Relaxed structures: I-42d AgGaTe2(110) on Fm-3m SrO(100)

2 cells of AgGaTe2(110) on 8 of SrO(100), with [1-1-1] along [011]; the film is strained by +2.2% and −3.9% in the plane and +1.3% along its normal. The learned potential PET-MAD placed the film on the substrate, for up to three pairs of terminations. DFT then relaxed up to 6 Å on each side of the interface, with the rest of the substrate held and the rest of the film rigid, and the same atoms of each slab alone.

The interface (20 Ag, 20 Ga, 56 O, 56 Sr and 40 Te atoms), relaxed in r2SCAN+rVV10:
192
Lattice="-7.2816 0 0 -3.6408 -14.5632 0 0 0 53.76" pbc="T T F"
Sr -7.282 -10.922 7.208
Sr -3.641 -10.922 7.208
Sr -7.282 -7.282 7.208
Sr -3.641 -7.282 7.208
Sr -7.282 -3.641 7.208
Sr -3.641 -3.641 7.208
Sr -3.641 0 7.208
Sr 0 0 7.208
O -9.103 -12.747 7.278
O -5.462 -12.747 7.278
O -9.103 -9.106 7.278
O -5.462 -9.106 7.278
O -5.462 -5.466 7.278
O -1.821 -5.466 7.278
O -5.462 -1.825 7.278
O -1.821 -1.825 7.278
Sr -9.102 -12.741 9.758
Sr -5.461 -12.741 9.758
O -7.283 -10.921 9.759
O -3.642 -10.921 9.759
Sr -9.102 -9.1 9.758
Sr -5.461 -9.1 9.758
O -7.283 -7.28 9.759
O -3.642 -7.28 9.759
Sr -5.461 -5.46 9.758
Sr -1.82 -5.46 9.758
O -7.283 -3.639 9.759
O -3.642 -3.639 9.759
Sr -5.461 -1.819 9.758
Sr -1.82 -1.819 9.758
O -3.642 0.001 9.759
O -0.001 0.001 9.759
O -9.102 -12.743 12.339
O -5.461 -12.743 12.339
Sr -7.282 -10.922 12.339
Sr -3.641 -10.922 12.339
O -9.102 -9.102 12.339
O -5.461 -9.102 12.339
Sr -7.282 -7.282 12.339
Sr -3.641 -7.282 12.339
O -5.461 -5.461 12.339
O -1.82 -5.461 12.339
Sr -7.282 -3.641 12.339
Sr -3.641 -3.641 12.339
O -5.461 -1.82 12.339
O -1.82 -1.82 12.339
Sr -3.641 0 12.339
Sr 0 0 12.339
Sr -9.102 -12.743 14.913
Sr -5.461 -12.743 14.913
O -7.282 -10.922 14.913
O -3.641 -10.922 14.913
Sr -9.102 -9.102 14.913
Sr -5.461 -9.102 14.913
O -7.282 -7.282 14.913
O -3.641 -7.282 14.913
Sr -5.461 -5.461 14.913
Sr -1.82 -5.461 14.913
O -7.282 -3.641 14.913
O -3.641 -3.641 14.913
Sr -5.461 -1.82 14.913
Sr -1.82 -1.82 14.913
O -3.641 0 14.913
O 0 0 14.913
O -9.102 -12.743 17.488
O -5.461 -12.743 17.488
Sr -7.282 -10.922 17.488
Sr -3.641 -10.922 17.488
O -9.102 -9.102 17.488
O -5.461 -9.102 17.488
Sr -7.282 -7.282 17.488
Sr -3.641 -7.282 17.488
O -5.461 -5.461 17.488
O -1.82 -5.461 17.488
Sr -7.282 -3.641 17.488
Sr -3.641 -3.641 17.488
O -5.461 -1.82 17.488
O -1.82 -1.82 17.488
Sr -3.641 0 17.488
Sr 0 0 17.488
Sr -9.103 -12.753 20.031
Sr -5.448 -1.824 19.974
Sr -5.457 -12.734 20.052
O -7.272 -10.931 20.072
O -3.659 -10.926 20.083
Sr -9.116 -9.105 20.068
Sr -5.468 -9.105 20.056
O -7.295 -7.281 20.093
O -3.645 -7.276 20.098
Sr -5.465 -5.457 20.085
Sr -1.83 -5.456 20.058
O -7.239 -3.604 20.114
O -3.683 -3.616 20.116
Sr -1.82 -1.833 20.052
O -7.244 -0.041 20.101
O -3.667 -0.035 20.091
O -9.09 -12.806 22.418
O -1.842 -1.84 22.407
O -5.431 -12.757 22.516
O -5.504 -9.164 22.526
O -9.129 -9.106 22.517
O -5.492 -5.417 22.513
O -1.804 -5.441 22.515
Sr -7.355 -10.983 22.613
Sr -7.166 -14.524 22.68
Sr -3.694 -14.481 22.657
Sr -3.604 -10.962 22.691
Sr -7.341 -7.259 22.657
Sr -3.641 -7.257 22.659
Sr -7.345 -3.705 22.703
Sr -3.572 -3.697 22.768
O -5.229 -1.731 23.502
Te -5.623 -9.142 24.951
Ga -5.609 -1.348 25.262
Te -0.863 -1.753 25.534
Te -8.927 -13.041 25.555
Te -3.235 -5.926 25.891
Ag -6.549 -11.519 26.106
Ag -8.263 -4.296 26.371
Ga -3.971 -8.328 26.808
Te -4.319 -2.117 27.535
Ag -6.445 -8.718 27.696
Te -9.217 -9.598 27.819
Ga -9.739 -12.231 27.904
Ga -4.38 -4.703 27.896
Te -5.025 -12.923 27.974
Te -6.762 -5.816 28.046
Ag -1.697 -1.182 28.088
Ag -3.23 -8.457 30.029
Te -8.609 -13.047 30.125
Te -3.2 -5.667 30.068
Ag -5.175 -1.249 30.061
Ga -6.145 -12.153 30.198
Ga -7.984 -4.9 30.188
Te -5.852 -9.538 30.325
Te -7.776 -2.258 30.273
Te -5.047 -13.153 32.35
Te -6.867 -5.872 32.35
Ga -7.041 -8.503 32.425
Ga -1.58 -1.221 32.425
Ag -9.76 -12.112 32.458
Te -9.517 -9.35 32.512
Ag -4.299 -4.831 32.458
Te -4.056 -2.068 32.512
Te -5.875 -9.345 34.621
Te -7.696 -2.063 34.621
Ag -6.115 -12.104 34.677
Ga -3.398 -8.504 34.708
Ag -7.936 -4.822 34.677
Ga -5.218 -1.222 34.708
Te -8.682 -13.153 34.785
Te -3.22 -5.871 34.785
Te -9.598 -9.512 36.875
Te -4.137 -2.231 36.875
Te -4.966 -12.991 37.038
Ga -9.772 -12.144 36.95
Ag -7.03 -8.471 36.984
Te -6.786 -5.709 37.038
Ga -4.311 -4.862 36.95
Ag -1.569 -1.19 36.984
Te -8.606 -12.986 39.147
Te -3.145 -5.704 39.147
Ga -6.129 -12.144 39.233
Ag -3.385 -8.463 39.203
Ga -7.949 -4.863 39.233
Ag -5.205 -1.182 39.203
Te -5.951 -9.512 39.31
Te -7.772 -2.23 39.31
Te -5.047 -13.153 41.4
Te -6.867 -5.872 41.4
Ag -9.76 -12.112 41.509
Ga -7.041 -8.503 41.475
Ag -4.299 -4.831 41.509
Ga -1.58 -1.221 41.475
Te -9.517 -9.35 41.563
Te -4.056 -2.068 41.563
Te -5.855 -9.408 43.621
Te -7.676 -2.127 43.621
Ga -3.423 -8.437 43.741
Ga -5.243 -1.155 43.741
Te -8.567 -13.091 43.812
Te -3.106 -5.809 43.812
Ag -5.795 -12.262 43.972
Ag -7.615 -4.98 43.972
Ga -10.244 -11.902 45.405
Ag -7.309 -7.896 45.364
Ga -4.783 -4.62 45.405
Ag -1.848 -0.615 45.364
Te -2.421 -9.398 45.949
Te -4.241 -2.116 45.949
Te -4.996 -12.803 46.579
Te -6.816 -5.522 46.579

The strained slab of I-42d AgGaTe2(110) alone (20 Ag, 20 Ga and 40 Te atoms), relaxed in r2SCAN+rVV10:
80
Lattice="-7.2816 0 0 -3.6408 -14.5632 0 0 0 34.56" pbc="T T F"
Te -5.931 -9.237 6.532
Te -7.752 -1.954 6.532
Te -8.839 -13.069 7.167
Te -3.378 -5.788 7.166
Ga -3.932 -8.292 7.72
Ga -5.752 -1.01 7.721
Ag -6.454 -11.584 7.766
Ag -8.274 -4.302 7.766
Ag -6.763 -8.68 9.103
Ag -1.302 -1.398 9.104
Te -9.535 -9.463 9.307
Te -4.074 -2.182 9.307
Ga -9.843 -12.099 9.365
Ga -4.382 -4.818 9.364
Te -4.991 -13.09 9.505
Te -6.812 -5.809 9.504
Te -8.666 -12.993 11.55
Te -3.205 -5.711 11.55
Ag -3.432 -8.477 11.628
Ag -5.252 -1.196 11.628
Ga -6.176 -12.199 11.658
Te -6.007 -9.556 11.686
Ga -7.996 -4.918 11.658
Te -7.828 -2.275 11.686
Te -5.081 -13.191 13.815
Te -6.901 -5.909 13.815
Ag -9.794 -12.15 13.923
Ga -7.075 -8.541 13.89
Ag -4.333 -4.868 13.923
Ga -1.614 -1.259 13.89
Te -9.551 -9.388 13.977
Te -4.09 -2.106 13.977
Ag -6.149 -12.142 16.142
Te -5.909 -9.383 16.087
Ag -7.97 -4.86 16.142
Te -7.73 -2.101 16.087
Te -8.716 -13.19 16.25
Ga -3.432 -8.541 16.172
Te -3.255 -5.909 16.25
Ga -5.252 -1.26 16.172
Te -9.632 -9.55 18.34
Te -4.171 -2.268 18.34
Ga -9.806 -12.181 18.415
Ag -7.064 -8.509 18.449
Ga -4.345 -4.9 18.415
Ag -1.603 -1.228 18.449
Te -5 -13.029 18.503
Te -6.82 -5.747 18.503
Te -8.64 -13.023 20.612
Te -3.179 -5.742 20.612
Ga -6.163 -12.182 20.698
Ag -3.419 -8.501 20.668
Ga -7.983 -4.901 20.698
Ag -5.239 -1.219 20.668
Te -5.985 -9.55 20.775
Te -7.806 -2.268 20.775
Te -5.081 -13.191 22.866
Ga -7.075 -8.541 22.94
Te -6.901 -5.909 22.866
Ga -1.614 -1.259 22.94
Ag -9.794 -12.15 22.974
Te -9.551 -9.388 23.028
Ag -4.333 -4.868 22.974
Te -4.09 -2.106 23.028
Te -5.889 -9.446 25.086
Te -7.71 -2.164 25.086
Ga -3.457 -8.474 25.206
Ga -5.277 -1.193 25.206
Te -8.601 -13.129 25.277
Te -3.14 -5.847 25.277
Ag -5.829 -12.3 25.437
Ag -7.649 -5.018 25.437
Ag -7.343 -7.934 26.829
Ag -1.882 -0.652 26.829
Ga -2.997 -11.94 26.87
Ga -4.817 -4.658 26.87
Te -2.455 -9.436 27.414
Te -4.275 -2.154 27.414
Te -5.03 -12.841 28.044
Te -6.851 -5.56 28.044
